Relaxed surfaces of Zr6Sn2O (P4/mnc)

Miller indices refer to the conventional cell with roughly a = 6.1 Å, c = 9.5 Å. A slab's termination, or an adsorbate's site, needn't be the most stable one. Unless it was free, the lattice is the bulk crystal's, which may come from another functional.

A (001) slab (4 O, 8 Sn and 24 Zr atoms), relaxed in PBEsol with the first 18 atoms held:
36
Lattice="6.0859 0 0 0 6.0859 0 0 0 31.5719" pbc="T T F"
Zr 0 0 12.229
Sn 3.043 0 12.248
Sn 0 3.043 12.248
Zr 3.043 3.043 12.267
Zr 4.43 1.308 14.613
Zr 1.308 1.656 14.613
O 3.043 3.043 14.613
Zr 4.778 4.43 14.613
Zr 1.656 4.778 14.613
Zr 0 0 16.997
Sn 3.043 0 16.978
Sn 0 3.043 16.978
Zr 3.043 3.043 16.959
O 0 0 19.342
Zr 4.351 1.387 19.342
Zr 1.387 1.735 19.342
Zr 4.699 4.351 19.342
Zr 1.735 4.699 19.342
Zr 0 0 7.634
Sn 3.043 0 7.606
Sn 0 3.043 7.606
Zr 3.043 3.043 7.593
O 0 0 9.852
Zr 4.422 1.472 9.91
Zr 1.472 1.664 9.91
Zr 4.614 4.422 9.91
Zr 1.664 4.614 9.91
Zr 0 0 21.655
Sn 3.043 0 21.702
Sn 0 3.043 21.702
Zr 3.043 3.043 21.729
Zr 4.529 1.454 23.903
Zr 1.454 1.556 23.903
Zr 4.632 4.529 23.903
Zr 1.556 4.632 23.903
O 3.043 3.043 24.278

A (101) slab (6 O, 12 Sn and 36 Zr atoms), relaxed in PBEsol:
54
Lattice="6.0859 0 0 0 11.2476 0 0 0 30.3541" pbc="T T F"
O 0 0.243 7.878
Sn 6.082 7.689 8.614
Sn 3.117 2.208 8.742
Zr 1.692 10.537 8.69
Zr 0.138 2.061 8.818
Zr 1.573 5.054 8.844
Zr 3.036 7.612 8.907
Zr 4.736 10.35 8.906
Zr 4.655 4.864 9.044
Zr 1.552 3.302 11.228
Zr 1.406 8.911 11.172
Zr 2.96 0.393 11.319
Sn 6.019 0.385 11.332
Zr 4.651 3.139 11.448
Zr 0.06 6.019 11.369
Sn 3.083 5.981 11.391
Zr 4.368 8.756 11.425
O 2.955 2.328 12.63
O 6.076 7.986 12.611
Zr 1.245 1.562 13.807
Zr 1.707 7.216 13.816
Zr 2.959 4.313 13.899
Sn 6.016 4.321 13.905
Zr 6.075 9.938 13.88
Sn 3.022 9.955 13.891
Zr 4.364 1.396 14.046
Zr 4.682 7.037 14.048
Zr 1.321 5.596 16.308
Zr 1.639 11.203 16.306
Sn 2.973 2.671 16.449
Zr 6.002 2.68 16.455
Zr 4.288 5.431 16.547
Zr 3.032 8.302 16.474
Sn 6.065 8.285 16.463
Zr 4.75 11.024 16.539
O 5.998 4.665 17.724
O 3.033 10.255 17.743
Zr 1.608 3.853 18.906
Zr 1.325 9.485 18.929
Sn 0.04 1.011 18.963
Zr 3.103 0.974 18.985
Sn 2.976 6.607 19.022
Zr 6.003 6.6 19.036
Zr 4.595 3.691 19.126
Zr 4.449 9.329 19.183
Zr 1.612 2.128 21.31
Zr 1.694 7.891 21.448
Zr 6.079 10.628 21.447
Zr 4.616 1.939 21.51
Zr 3.18 4.932 21.536
Sn 0.074 4.784 21.612
Zr 4.735 7.703 21.664
Sn 3.039 10.552 21.74
O 3.043 6.75 22.476

A (110) slab (6 O, 12 Sn and 36 Zr atoms), relaxed in PBEsol with the first 18 atoms held:
54
Lattice="8.6067 0 0 0 9.4589 0 0 0 26.0609" pbc="T T F"
Zr 2.208 0 11.803
Zr 2.096 4.729 11.803
O 0 0 12.05
Zr 0 2.346 12.05
Zr 4.303 2.384 12.05
O 4.303 4.729 12.05
Zr 0 7.113 12.05
Zr 4.303 7.075 12.05
Zr 6.399 0 12.297
Zr 6.511 4.729 12.297
Zr 4.057 0 14.146
Zr 0.247 4.729 14.146
Sn 2.152 2.365 14.202
Sn 6.455 2.365 14.202
Sn 2.152 7.094 14.202
Sn 6.455 7.094 14.202
Zr 0.247 0 14.258
Zr 4.057 4.729 14.258
O 4.28 0 7.452
O 0.023 4.729 7.452
Zr 6.496 0 7.691
Zr 6.414 4.729 7.691
Zr 4.309 2.271 7.845
Zr 8.601 2.458 7.845
Zr 8.601 7 7.845
Zr 4.309 7.188 7.845
Zr 2.126 0 7.94
Zr 2.178 4.729 7.94
Zr 8.439 0 9.843
Zr 4.472 4.729 9.843
Zr 4.478 0 9.905
Sn 2.152 2.365 9.866
Sn 6.455 2.365 9.876
Zr 8.432 4.729 9.905
Sn 2.152 7.094 9.866
Sn 6.455 7.094 9.876
Zr 6.578 0 16.183
Zr 6.332 4.729 16.183
Zr 4.278 2.349 16.333
Zr 0.025 2.38 16.333
Zr 0.025 7.079 16.333
Zr 4.278 7.11 16.333
O 4.337 0 16.37
O 8.574 4.729 16.37
Zr 2.087 0 16.509
Zr 2.216 4.729 16.509
Zr 4.413 0 18.493
Zr 8.512 0 18.476
Sn 6.455 2.365 18.513
Zr 4.399 4.729 18.476
Zr 8.497 4.729 18.493
Sn 6.455 7.094 18.513
Sn 2.152 2.365 18.567
Sn 2.152 7.094 18.567

A (201) slab (8 O, 16 Sn and 48 Zr atoms), relaxed in PBEsol:
72
Lattice="6.0859 0 0 0 19.8726 0 0 0 28.2921" pbc="T T F"
Zr 1.981 3.108 7.738
Zr 5.106 2.993 8.055
Sn 3.121 0.408 8.279
Zr 0.077 0.389 8.574
Zr 1.443 17.768 9.235
Zr 4.436 17.727 9.417
O 2.799 12.915 9.455
Sn 3.264 4.832 9.775
Zr 0.285 5.091 9.817
Sn 5.904 15.1 9.824
Zr 2.82 14.933 9.978
O 0.124 7.17 10.315
Zr 1.018 12.301 10.306
Zr 1.425 2.256 10.434
Zr 4.574 2.118 10.673
Zr 4.122 12.015 10.705
Zr 0.12 9.16 11.014
Sn 3.171 9.286 11.09
Zr 2.863 19.378 11.398
Sn 5.948 19.36 11.417
Zr 4.739 6.632 11.93
Zr 1.733 6.662 11.876
O 2.828 1.746 12.022
Zr 1.446 16.735 12.008
Zr 4.455 16.682 12.233
Sn 5.98 3.989 12.642
Zr 2.908 3.943 12.725
Zr 0.065 13.955 12.697
Sn 3.116 14.01 12.791
Zr 1.805 11.248 13.019
Zr 4.893 11.121 13.375
Zr 1.219 1.286 13.483
Zr 4.334 1.217 13.568
O 0.069 16.136 13.645
Sn 0.057 8.43 13.945
Zr 3.106 8.441 14.027
Zr 0.064 18.415 14.265
Sn 3.1 18.426 14.347
O 3.112 10.72 14.647
Zr 1.291 5.766 14.724
Zr 4.262 5.697 14.809
Zr 1.85 15.736 14.917
Zr 4.848 15.608 15.273
Sn 0.074 12.846 15.501
Zr 5.951 3.041 15.567
Zr 3.108 12.901 15.595
Sn 2.937 2.995 15.65
Zr 1.412 10.174 16.06
O 5.87 5.237 16.27
Zr 4.489 10.121 16.284
Zr 4.776 0.321 16.416
Zr 1.696 0.352 16.362
Sn 2.905 7.496 16.876
Zr 5.906 7.478 16.894
Sn 0.128 17.57 17.202
Zr 3.163 17.696 17.278
Zr 1.531 4.865 17.619
Zr 1.079 14.841 17.587
Zr 4.468 4.727 17.859
Zr 4.061 14.555 17.986
O 3.167 19.686 17.977
Zr 5.862 11.923 18.314
Zr 3.328 1.893 18.475
Sn 0.221 2.152 18.518
Sn 2.861 11.756 18.469
O 5.842 13.941 18.837
Zr 1.393 9.129 18.875
Zr 4.486 9.088 19.057
Zr 3.12 6.595 19.718
Sn 0.078 6.575 20.013
Zr 2.063 3.991 20.238
Zr 5.023 3.875 20.554
